Relaxed structures from a DFT study of EtOH adsorbed on bare β-Ga2O3(010)

They can include metastable forms and reference structures, such as a clean host or a free molecule. Learned potentials proposed many of the starting structures, and made any amorphous part.

A slab (C2Ga48H6O73), relaxed in r2SCAN+rVV10 with the first 40 atoms held:
129
Lattice="11.595 0 0 -2.9132 11.8541 0 0 0 29" pbc="T T F"
O 1.456 0.069 5.014
O 7.253 0.069 5.014
O 1.499 3.641 5.036
O 7.296 3.641 5.036
O 4.134 3.983 5
O 9.931 3.983 5
O -1.263 7.878 5.001
O 4.535 7.878 5.001
O 1.372 8.219 5.035
O 7.17 8.219 5.035
O 1.415 11.791 5.014
O 7.213 11.791 5.014
Ga 1.415 1.8 5.404
Ga 7.213 1.8 5.404
Ga -0.049 4.481 5.366
Ga 5.748 4.481 5.366
Ga 2.92 7.38 5.366
Ga 8.718 7.38 5.366
Ga 1.456 10.06 5.404
Ga 7.253 10.06 5.404
Ga 4.34 0.983 6.488
Ga 10.137 0.983 6.488
Ga 3.006 4.064 6.47
Ga 8.803 4.064 6.47
Ga -0.135 7.796 6.471
Ga 5.663 7.796 6.471
Ga -1.469 10.877 6.488
Ga 4.329 10.877 6.488
O 0.099 5.854 6.574
O 5.896 5.854 6.574
O 2.772 6.006 6.574
O 8.57 6.006 6.574
O 0.068 2.008 6.723
O 5.866 2.008 6.723
O 2.818 2.07 6.684
O 8.616 2.07 6.684
O 0.053 9.79 6.684
O 5.85 9.79 6.684
O 2.803 9.852 6.723
O 8.6 9.852 6.723
O 4.289 0.014 8.093
O 7.291 0.004 8.088
O 10.085 0.007 8.088
O 1.568 3.876 8.124
O 7.359 3.873 8.133
O 4.19 4.071 8.057
O 9.983 4.063 8.061
O -1.311 7.781 8.051
O 4.486 7.791 8.061
O 1.315 7.984 8.125
O 7.111 7.976 8.124
O -1.426 11.846 8.108
Ga 1.327 1.898 8.235
Ga 7.122 1.907 8.244
Ga 0.01 4.91 8.189
Ga 5.81 4.922 8.193
Ga 2.867 6.943 8.194
Ga 8.666 6.934 8.198
Ga 7.34 9.951 8.239
Ga 1.541 9.959 8.252
Ga 3.009 4.042 9.543
Ga -0.124 7.832 9.541
Ga 4.319 1.011 9.611
Ga 10.124 1 9.602
Ga 8.808 4.015 9.556
Ga 5.67 7.842 9.553
Ga -1.447 10.841 9.646
Ga 4.346 10.848 9.601
O 0.128 1.896 9.727
O 5.94 1.862 9.739
O 2.766 2.068 9.675
O 8.571 2.051 9.686
O 0.049 5.918 9.695
O 2.839 5.943 9.714
O 5.829 5.93 9.705
O 8.627 5.914 9.708
O 0.107 9.811 9.665
O 5.899 9.811 9.661
O 2.719 10.02 9.749
O 8.522 10.002 9.721
O -1.386 7.89 11.013
O 1.498 3.877 11.129
O 4.262 3.931 11.069
O 7.305 3.857 11.122
O 10.074 3.905 11.109
O 1.353 8.007 11.11
O 4.405 7.954 11.082
O 7.144 7.986 11.087
O 4.219 0.097 11.238
O 10.068 0.091 11.244
O -1.375 11.831 11.22
O 4.466 11.786 11.223
Ga 1.352 1.899 11.261
Ga 7.107 1.866 11.325
Ga -0.017 4.989 11.315
Ga 5.787 4.957 11.304
Ga 2.872 6.935 11.315
Ga 8.677 6.922 11.3
Ga 7.418 9.969 11.325
Ga 1.52 9.999 11.35
Ga 4.375 1.462 12.449
Ga 10.171 1.506 12.397
Ga 2.921 4.157 12.386
Ga 8.699 4.154 12.398
Ga 5.761 7.731 12.388
Ga -0.092 7.782 12.372
Ga 4.308 10.389 12.407
O 0.025 9.604 12.723
O 8.577 9.774 12.717
Ga -1.482 10.643 12.652
O 0.233 1.918 12.814
O 5.997 1.948 12.807
O 2.837 2.326 12.775
O 8.64 2.322 12.808
O 2.874 5.882 12.786
O 8.659 5.883 12.782
O -0.013 6.045 12.781
O 5.795 6 12.782
O 5.862 9.566 12.779
O 2.688 9.928 12.796
H 0.936 0.942 13.661
O 1.393 0.097 14.091
H 7.468 11.222 14.371
H 10.569 1.015 15.104
C 7.88 11.803 15.203
C -2.223 11.57 15.305
H -2.006 10.514 15.47
H 1.132 0.293 16.119
H 7.392 11.459 16.117

A slab (C2Ga48H6O73), relaxed in r2SCAN+rVV10 with the first 40 atoms held:
129
Lattice="11.595 0 0 -2.9132 11.8541 0 0 0 29" pbc="T T F"
O 1.456 0.069 5.014
O 7.253 0.069 5.014
O 1.499 3.641 5.036
O 7.296 3.641 5.036
O 4.134 3.983 5
O 9.931 3.983 5
O -1.263 7.878 5.001
O 4.535 7.878 5.001
O 1.372 8.219 5.035
O 7.17 8.219 5.035
O 1.415 11.791 5.014
O 7.213 11.791 5.014
Ga 1.415 1.8 5.404
Ga 7.213 1.8 5.404
Ga -0.049 4.481 5.366
Ga 5.748 4.481 5.366
Ga 2.92 7.38 5.366
Ga 8.718 7.38 5.366
Ga 1.456 10.06 5.404
Ga 7.253 10.06 5.404
Ga 4.34 0.983 6.488
Ga 10.137 0.983 6.488
Ga 3.006 4.064 6.47
Ga 8.803 4.064 6.47
Ga -0.135 7.796 6.471
Ga 5.663 7.796 6.471
Ga -1.469 10.877 6.488
Ga 4.329 10.877 6.488
O 0.099 5.854 6.574
O 5.896 5.854 6.574
O 2.772 6.006 6.574
O 8.57 6.006 6.574
O 0.068 2.008 6.723
O 5.866 2.008 6.723
O 2.818 2.07 6.684
O 8.616 2.07 6.684
O 0.053 9.79 6.684
O 5.85 9.79 6.684
O 2.803 9.852 6.723
O 8.6 9.852 6.723
O 4.297 0.014 8.108
O 7.294 0.001 8.084
O 10.089 0 8.088
O 1.557 3.877 8.124
O 7.352 3.883 8.127
O 4.182 4.08 8.051
O 9.98 4.071 8.059
O -1.321 7.788 8.056
O 4.482 7.797 8.063
O 1.303 7.984 8.124
O 7.107 7.985 8.132
O -1.417 11.846 8.093
Ga 7.125 1.91 8.244
Ga 0.004 4.917 8.194
Ga 5.799 4.928 8.198
Ga 2.861 6.949 8.189
Ga 8.656 6.936 8.194
Ga 1.544 9.963 8.236
Ga 7.345 9.952 8.243
Ga 1.331 1.902 8.251
Ga 2.995 4.028 9.54
Ga -0.139 7.82 9.541
Ga 4.318 1.019 9.647
Ga 10.121 1.012 9.599
Ga 8.795 4.013 9.552
Ga 5.659 7.847 9.557
Ga -1.448 10.849 9.611
Ga 4.343 10.858 9.595
O 0.152 1.842 9.748
O 5.947 1.852 9.731
O 8.569 2.05 9.656
O 2.765 2.051 9.662
O 0.034 5.92 9.712
O 2.827 5.944 9.698
O 5.836 5.948 9.709
O 8.632 5.926 9.705
O 0.105 9.791 9.675
O 5.896 9.807 9.682
O 2.742 9.965 9.729
O 8.528 9.995 9.739
O 4.259 3.966 11.017
O 1.514 3.857 11.104
O 7.312 3.864 11.096
O 10.058 3.91 11.079
O -1.39 7.924 11.067
O 1.377 7.987 11.133
O 4.392 7.965 11.116
O 7.163 8.001 11.121
O 4.238 0.029 11.22
O 10.006 0.071 11.22
O -1.352 11.764 11.237
O 4.407 11.759 11.236
Ga 1.347 1.864 11.348
Ga 7.045 1.876 11.345
Ga -0.004 4.928 11.312
Ga 5.788 4.94 11.299
Ga 2.89 6.875 11.316
Ga 8.68 6.899 11.303
Ga 1.52 9.965 11.267
Ga 7.363 9.993 11.325
Ga 10.156 1.464 12.408
Ga 2.956 4.083 12.367
Ga 8.702 4.125 12.386
Ga -0.05 7.702 12.384
Ga 5.773 7.705 12.401
Ga 4.294 10.331 12.374
Ga -1.501 10.402 12.451
Ga 4.337 1.212 12.658
O 2.837 2.261 12.711
O 0.179 1.934 12.796
O 5.9 2.024 12.754
O 8.604 2.289 12.771
O 2.885 5.817 12.781
O 8.669 5.857 12.78
O -0.002 5.978 12.785
O 5.804 5.977 12.783
O 0.034 9.532 12.773
O 5.831 9.537 12.807
O 8.473 9.911 12.807
O 2.639 9.963 12.827
H 1.866 10.932 13.677
O 1.367 11.748 14.09
H 6.002 0.368 15.156
H 4.613 2.392 15.162
C 4.927 0.271 15.338
C 4.348 1.571 15.831
H 3.263 1.508 15.913
H 1.835 11.307 16.037
H 4.76 1.805 16.814

A slab (C2Ga48H6O73), relaxed in r2SCAN+rVV10 with the first 40 atoms held:
129
Lattice="11.595 0 0 -2.9132 11.8541 0 0 0 29" pbc="T T F"
O 1.456 0.069 5.014
O 7.253 0.069 5.014
O 1.499 3.641 5.036
O 7.296 3.641 5.036
O 4.134 3.983 5
O 9.931 3.983 5
O -1.263 7.878 5.001
O 4.535 7.878 5.001
O 1.372 8.219 5.035
O 7.17 8.219 5.035
O 1.415 11.791 5.014
O 7.213 11.791 5.014
Ga 1.415 1.8 5.404
Ga 7.213 1.8 5.404
Ga -0.049 4.481 5.366
Ga 5.748 4.481 5.366
Ga 2.92 7.38 5.366
Ga 8.718 7.38 5.366
Ga 1.456 10.06 5.404
Ga 7.253 10.06 5.404
Ga 4.34 0.983 6.488
Ga 10.137 0.983 6.488
Ga 3.006 4.064 6.47
Ga 8.803 4.064 6.47
Ga -0.135 7.796 6.471
Ga 5.663 7.796 6.471
Ga -1.469 10.877 6.488
Ga 4.329 10.877 6.488
O 0.099 5.854 6.574
O 5.896 5.854 6.574
O 2.772 6.006 6.574
O 8.57 6.006 6.574
O 0.068 2.008 6.723
O 5.866 2.008 6.723
O 2.818 2.07 6.684
O 8.616 2.07 6.684
O 0.053 9.79 6.684
O 5.85 9.79 6.684
O 2.803 9.852 6.723
O 8.6 9.852 6.723
O 4.297 0.014 8.108
O 7.294 0 8.085
O 10.089 0 8.088
O 1.556 3.877 8.123
O 7.352 3.883 8.127
O 4.182 4.08 8.051
O 9.979 4.071 8.059
O -1.321 7.788 8.056
O 4.482 7.797 8.062
O 1.302 7.984 8.124
O 7.106 7.985 8.132
O -1.418 11.845 8.093
Ga 7.124 1.91 8.245
Ga 0.004 4.917 8.194
Ga 5.799 4.928 8.198
Ga 2.86 6.949 8.189
Ga 8.655 6.935 8.194
Ga 1.544 9.963 8.236
Ga 7.345 9.952 8.243
Ga 1.33 1.901 8.251
Ga 2.994 4.028 9.54
Ga -0.14 7.82 9.541
Ga 4.317 1.019 9.647
Ga 10.12 1.012 9.599
Ga 8.794 4.013 9.552
Ga 5.658 7.847 9.557
Ga -1.449 10.849 9.612
Ga 4.343 10.858 9.596
O 0.151 1.842 9.748
O 5.946 1.852 9.731
O 8.569 2.05 9.656
O 2.764 2.051 9.662
O 0.033 5.92 9.712
O 2.826 5.943 9.698
O 5.835 5.948 9.709
O 8.631 5.926 9.705
O 0.104 9.791 9.675
O 5.896 9.807 9.682
O 2.742 9.964 9.73
O 8.527 9.995 9.739
O 4.258 3.966 11.017
O 1.513 3.857 11.104
O 7.31 3.863 11.097
O 10.057 3.91 11.079
O -1.392 7.924 11.067
O 1.375 7.987 11.133
O 4.39 7.965 11.115
O 7.161 8.001 11.122
O 4.237 0.029 11.219
O 10.005 0.071 11.22
O -1.353 11.764 11.238
O 4.406 11.759 11.236
Ga 1.346 1.864 11.349
Ga 7.043 1.876 11.346
Ga -0.005 4.927 11.312
Ga 5.787 4.941 11.3
Ga 2.888 6.874 11.316
Ga 8.678 6.899 11.303
Ga 1.518 9.965 11.267
Ga 7.361 9.993 11.325
Ga 10.155 1.464 12.408
Ga 2.955 4.083 12.367
Ga 8.701 4.125 12.386
Ga -0.052 7.701 12.384
Ga 5.771 7.706 12.401
Ga 4.291 10.334 12.377
Ga -1.503 10.403 12.452
Ga 4.334 1.211 12.658
O 2.835 2.261 12.711
O 0.178 1.934 12.796
O 5.899 2.02 12.756
O 8.603 2.289 12.771
O 2.883 5.817 12.781
O 8.667 5.857 12.78
O -0.004 5.977 12.785
O 5.802 5.978 12.783
O 0.031 9.53 12.773
O 5.828 9.538 12.807
O 8.471 9.911 12.808
O 2.635 9.966 12.829
H 1.853 10.928 13.678
O 1.346 11.744 14.084
H 4.698 2.386 15.132
H 5.948 0.279 15.232
C 4.862 0.253 15.357
H 3.251 1.605 15.816
C 4.341 1.596 15.797
H 1.683 11.317 16.061
H 4.709 1.821 16.799

A slab (C2Ga48H6O73), relaxed in r2SCAN+rVV10 with the first 40 atoms held:
129
Lattice="11.595 0 0 -2.9132 11.8541 0 0 0 29" pbc="T T F"
O 1.456 0.069 5.014
O 7.253 0.069 5.014
O 1.499 3.641 5.036
O 7.296 3.641 5.036
O 4.134 3.983 5
O 9.931 3.983 5
O -1.263 7.878 5.001
O 4.535 7.878 5.001
O 1.372 8.219 5.035
O 7.17 8.219 5.035
O 1.415 11.791 5.014
O 7.213 11.791 5.014
Ga 1.415 1.8 5.404
Ga 7.213 1.8 5.404
Ga -0.049 4.481 5.366
Ga 5.748 4.481 5.366
Ga 2.92 7.38 5.366
Ga 8.718 7.38 5.366
Ga 1.456 10.06 5.404
Ga 7.253 10.06 5.404
Ga 4.34 0.983 6.488
Ga 10.137 0.983 6.488
Ga 3.006 4.064 6.47
Ga 8.803 4.064 6.47
Ga -0.135 7.796 6.471
Ga 5.663 7.796 6.471
Ga -1.469 10.877 6.488
Ga 4.329 10.877 6.488
O 0.099 5.854 6.574
O 5.896 5.854 6.574
O 2.772 6.006 6.574
O 8.57 6.006 6.574
O 0.068 2.008 6.723
O 5.866 2.008 6.723
O 2.818 2.07 6.684
O 8.616 2.07 6.684
O 0.053 9.79 6.684
O 5.85 9.79 6.684
O 2.803 9.852 6.723
O 8.6 9.852 6.723
O 4.297 0.014 8.108
O 7.293 0 8.085
O 10.089 0 8.087
O 1.556 3.877 8.123
O 7.351 3.883 8.127
O 4.182 4.08 8.051
O 9.979 4.071 8.059
O -1.321 7.788 8.056
O 4.481 7.797 8.062
O 1.302 7.984 8.124
O 7.106 7.985 8.132
O -1.418 11.845 8.093
Ga 7.124 1.91 8.245
Ga 0.004 4.917 8.194
Ga 5.799 4.928 8.198
Ga 2.86 6.949 8.189
Ga 8.655 6.935 8.194
Ga 1.543 9.963 8.236
Ga 7.345 9.952 8.243
Ga 1.33 1.901 8.252
Ga 2.994 4.027 9.54
Ga -0.141 7.819 9.541
Ga 4.317 1.019 9.646
Ga 10.119 1.012 9.598
Ga 8.794 4.012 9.551
Ga 5.657 7.847 9.557
Ga -1.45 10.849 9.612
Ga 4.342 10.858 9.596
O 0.151 1.842 9.748
O 5.945 1.852 9.732
O 8.569 2.05 9.655
O 2.764 2.051 9.662
O 0.032 5.92 9.712
O 2.825 5.943 9.698
O 5.834 5.948 9.709
O 8.63 5.925 9.705
O 0.103 9.791 9.675
O 5.895 9.807 9.682
O 2.741 9.964 9.73
O 8.527 9.995 9.739
O 4.257 3.966 11.018
O 1.511 3.857 11.104
O 7.307 3.863 11.098
O 10.055 3.91 11.079
O -1.393 7.923 11.066
O 1.374 7.986 11.133
O 4.389 7.964 11.115
O 7.16 8.001 11.122
O 4.236 0.029 11.218
O 10.003 0.071 11.219
O -1.354 11.765 11.238
O 4.405 11.76 11.237
Ga 1.343 1.864 11.349
Ga 7.039 1.876 11.349
Ga -0.007 4.927 11.312
Ga 5.785 4.941 11.3
Ga 2.887 6.874 11.316
Ga 8.677 6.899 11.303
Ga 1.517 9.964 11.267
Ga 7.36 9.994 11.325
Ga 10.152 1.464 12.408
Ga 2.953 4.083 12.367
Ga 8.699 4.125 12.386
Ga -0.053 7.7 12.383
Ga 5.769 7.706 12.401
Ga 4.289 10.335 12.377
Ga -1.504 10.403 12.452
Ga 4.33 1.21 12.658
O 2.833 2.261 12.711
O 0.175 1.934 12.796
O 5.895 2.018 12.759
O 8.6 2.289 12.771
O 2.881 5.818 12.781
O 8.665 5.857 12.78
O -0.006 5.977 12.786
O 5.8 5.978 12.784
O 0.029 9.53 12.773
O 5.826 9.538 12.806
O 8.47 9.912 12.808
O 2.634 9.965 12.829
H 1.847 10.928 13.678
O 1.336 11.741 14.082
H 5.928 0.317 15.231
H 4.602 2.382 15.157
C 4.843 0.253 15.358
H 3.188 1.543 15.839
C 4.278 1.572 15.815
H 1.693 11.3 16.052
H 4.643 1.799 16.817
